Relaxed structures: I4/mmm Ca2ZnN2(001) on I41/amd In2S3(001)

5 cells of Ca2ZnN2(001) on 1 of In2S3(001), with [120] along [010]; the film is strained by −4.1% and −4.1% in the plane and +1.6% along its normal. The learned potential PET-MAD placed the film on the substrate, for up to three pairs of terminations. DFT then relaxed up to 6 Å on each side of the interface, with the rest of the substrate held and the rest of the film rigid, and the same atoms of each slab alone.

The interface (40 Ca, 24 In, 40 N, 36 S and 20 Zn atoms), relaxed in r2SCAN+rVV10:
160
Lattice="7.6427 0 0 0 7.6427 0 0 0 61.44" pbc="T T F"
S 2.119 3.824 6.716
S 5.523 3.818 6.719
S 5.576 0 7.156
S 2.061 7.64 7.155
In 3.817 1.911 7.282
In 3.82 5.731 7.279
In -0.001 3.821 8.048
In 1.831 0 9.693
In 5.814 0.002 9.693
S 0.002 1.899 9.7
S 7.642 5.744 9.698
S 3.823 1.803 9.805
S 3.821 5.841 9.805
In 3.821 3.821 11.184
S 1.841 0 12.253
S 5.802 0 12.253
In 0 1.763 12.386
In 0 5.88 12.386
S 1.741 3.821 12.529
S 5.902 3.821 12.529
S 0 2.08 15.006
S 0 5.562 15.006
In 2.058 3.821 15.149
In 5.584 3.821 15.149
S 3.821 1.98 15.282
S 3.821 5.662 15.282
In 0 0 16.35
In 3.821 1.911 17.828
S 1.961 3.821 17.799
S 5.682 3.821 17.799
In 3.821 5.732 17.828
S 1.961 0 17.858
S 5.682 0 17.858
In 0 3.821 19.306
S 3.821 1.841 20.375
S 3.821 5.802 20.375
In 2.058 0 20.508
In 5.584 0 20.508
S 0 1.741 20.651
S 0 5.902 20.651
S 1.741 0 23.128
S 5.902 0 23.128
In 0 2.058 23.271
In 0 5.584 23.271
S 1.841 3.821 23.404
S 5.802 3.821 23.404
In 3.824 0.191 24.46
S 3.823 5.679 25.762
S 7.634 1.979 25.942
S 7.636 5.642 25.929
In 1.917 3.759 25.951
In 5.717 3.784 25.961
S 3.834 1.993 26.135
In 7.635 7.622 27.409
In 3.837 5.895 28.233
S 2.004 3.992 28.518
S 5.566 4.019 28.591
S 2.11 0.052 28.739
S 5.626 0.093 28.814
In 3.755 2.169 29.147
N 3.625 2.117 31.282
Ca 1.228 2.932 31.287
Ca 6.011 1.287 31.437
Ca 4.45 4.479 31.448
Ca 7.43 5.941 31.372
Ca 2.787 7.385 31.485
N 6.643 3.638 31.844
N 2.088 5.104 31.824
N 0.606 0.597 31.861
N 5.132 6.731 31.878
Zn 3.622 2.122 33.209
Zn 6.688 3.642 33.647
Zn 2.08 5.129 33.632
Zn 0.569 0.592 33.661
Zn 5.146 6.694 33.675
N 3.624 2.104 35.026
N 0.563 0.585 35.485
N 6.685 3.63 35.474
N 2.101 5.164 35.46
N 5.148 6.69 35.497
Ca 5.918 1.342 35.628
Ca 1.329 2.872 35.622
Ca 4.391 4.4 35.625
Ca 2.855 7.452 35.625
Ca 7.446 5.928 35.681
Ca 0.567 0.578 37.872
Ca 3.624 2.106 37.872
Ca 6.681 3.635 37.872
Ca 2.096 5.163 37.872
Ca 5.153 6.692 37.872
N 5.916 1.342 38.115
N 1.33 2.871 38.115
N 4.388 4.399 38.115
N 7.445 5.928 38.115
N 2.859 7.456 38.115
Zn 5.916 1.343 39.941
Zn 1.331 2.871 39.941
Zn 4.388 4.4 39.941
Zn 7.445 5.928 39.941
Zn 2.859 7.457 39.941
N 5.917 1.342 41.767
N 1.331 2.87 41.767
N 4.388 4.399 41.767
N 7.445 5.928 41.767
N 2.86 7.456 41.767
Ca 0.567 0.577 42.005
Ca 3.624 2.106 42.005
Ca 6.681 3.635 42.005
Ca 2.095 5.163 42.005
Ca 5.153 6.692 42.005
Ca 5.917 1.342 44.239
Ca 1.331 2.871 44.239
Ca 4.388 4.399 44.239
Ca 7.445 5.928 44.239
Ca 2.86 7.456 44.239
N 0.566 0.578 44.483
N 3.623 2.107 44.483
N 6.68 3.635 44.483
N 2.095 5.164 44.483
N 5.152 6.692 44.483
Zn 0.566 0.578 46.308
Zn 3.623 2.107 46.308
Zn 6.681 3.635 46.308
Zn 2.095 5.164 46.308
Zn 5.152 6.692 46.308
N 0.567 0.578 48.134
N 3.624 2.106 48.134
N 6.681 3.635 48.134
N 2.095 5.163 48.134
N 5.152 6.692 48.134
Ca 5.917 1.342 48.373
Ca 1.331 2.87 48.373
Ca 4.388 4.399 48.373
Ca 7.445 5.928 48.373
Ca 2.86 7.456 48.373
Ca 0.565 0.576 50.586
Ca 3.622 2.105 50.586
Ca 6.679 3.633 50.586
Ca 2.094 5.162 50.586
Ca 5.151 6.69 50.586
N 5.915 1.34 50.815
N 1.33 2.869 50.815
N 4.387 4.397 50.815
N 7.444 5.926 50.815
N 2.858 7.454 50.815
Zn 5.917 1.342 52.636
Zn 1.331 2.871 52.636
Zn 4.388 4.399 52.636
Zn 7.445 5.928 52.636
Zn 2.86 7.456 52.636
N 5.917 1.341 54.459
N 1.331 2.87 54.459
N 4.388 4.399 54.459
N 7.445 5.927 54.459
N 2.86 7.456 54.459
Ca 0.57 0.577 54.759
Ca 3.627 2.106 54.759
Ca 6.684 3.634 54.759
Ca 2.098 5.163 54.759
Ca 5.155 6.691 54.759

The strained slab of I4/mmm Ca2ZnN2(001) alone (40 Ca, 40 N and 20 Zn atoms), relaxed in r2SCAN+rVV10:
100
Lattice="7.6427 0 0 0 7.6427 0 0 0 38.4" pbc="T T F"
Ca 5.917 1.349 7.576
Ca 1.332 2.877 7.576
Ca 4.389 4.406 7.576
Ca 7.446 5.934 7.577
Ca 2.86 7.463 7.576
N 0.567 0.585 7.845
N 3.624 2.113 7.845
N 6.681 3.642 7.845
N 2.095 5.17 7.845
N 5.152 6.699 7.845
Zn 0.568 0.585 9.671
Zn 3.625 2.114 9.671
Zn 6.682 3.642 9.671
Zn 2.096 5.171 9.671
Zn 5.153 6.699 9.672
N 0.568 0.585 11.494
N 3.625 2.113 11.493
N 6.682 3.642 11.494
N 2.097 5.17 11.494
N 5.154 6.699 11.494
Ca 5.918 1.349 11.74
Ca 1.333 2.878 11.739
Ca 4.39 4.406 11.739
Ca 7.447 5.935 11.74
Ca 2.861 7.463 11.74
Ca 0.568 0.585 13.947
Ca 3.625 2.114 13.947
Ca 6.683 3.642 13.947
Ca 2.097 5.171 13.947
Ca 5.154 6.699 13.947
N 5.918 1.35 14.19
N 1.332 2.878 14.19
N 4.389 4.407 14.19
N 7.446 5.935 14.19
N 2.86 7.464 14.19
Zn 5.918 1.35 16.016
Zn 1.332 2.878 16.016
Zn 4.389 4.407 16.016
Zn 7.446 5.936 16.016
Zn 2.861 7.464 16.016
N 5.918 1.349 17.842
N 1.333 2.878 17.842
N 4.389 4.406 17.842
N 7.447 5.935 17.842
N 2.861 7.463 17.842
Ca 0.568 0.585 18.08
Ca 3.625 2.113 18.08
Ca 6.683 3.642 18.08
Ca 2.097 5.171 18.08
Ca 5.154 6.699 18.08
Ca 5.918 1.349 20.314
Ca 1.333 2.878 20.314
Ca 4.39 4.407 20.314
Ca 7.447 5.935 20.314
Ca 2.861 7.464 20.314
N 0.568 0.585 20.558
N 3.625 2.114 20.558
N 6.682 3.643 20.558
N 2.096 5.171 20.558
N 5.153 6.7 20.558
Zn 0.568 0.586 22.384
Zn 3.625 2.114 22.384
Zn 6.682 3.643 22.384
Zn 2.096 5.171 22.384
Zn 5.153 6.7 22.384
N 0.568 0.585 24.209
N 3.625 2.114 24.209
N 6.682 3.642 24.209
N 2.097 5.171 24.209
N 5.154 6.699 24.209
Ca 5.918 1.349 24.448
Ca 1.333 2.878 24.448
Ca 4.39 4.406 24.448
Ca 7.447 5.935 24.448
Ca 2.861 7.463 24.448
Ca 0.567 0.584 26.661
Ca 3.624 2.112 26.661
Ca 6.681 3.641 26.661
Ca 2.095 5.169 26.661
Ca 5.152 6.698 26.661
N 5.917 1.347 26.89
N 1.331 2.876 26.89
N 4.388 4.405 26.89
N 7.445 5.933 26.89
N 2.859 7.462 26.89
Zn 5.918 1.349 28.711
Zn 1.333 2.878 28.711
Zn 4.39 4.407 28.711
Zn 7.447 5.935 28.711
Zn 2.861 7.464 28.711
N 5.918 1.349 30.535
N 1.333 2.877 30.535
N 4.39 4.406 30.535
N 7.447 5.934 30.535
N 2.861 7.463 30.535
Ca 0.571 0.585 30.834
Ca 3.628 2.113 30.834
Ca 6.685 3.642 30.834
Ca 2.099 5.17 30.834
Ca 5.157 6.699 30.834
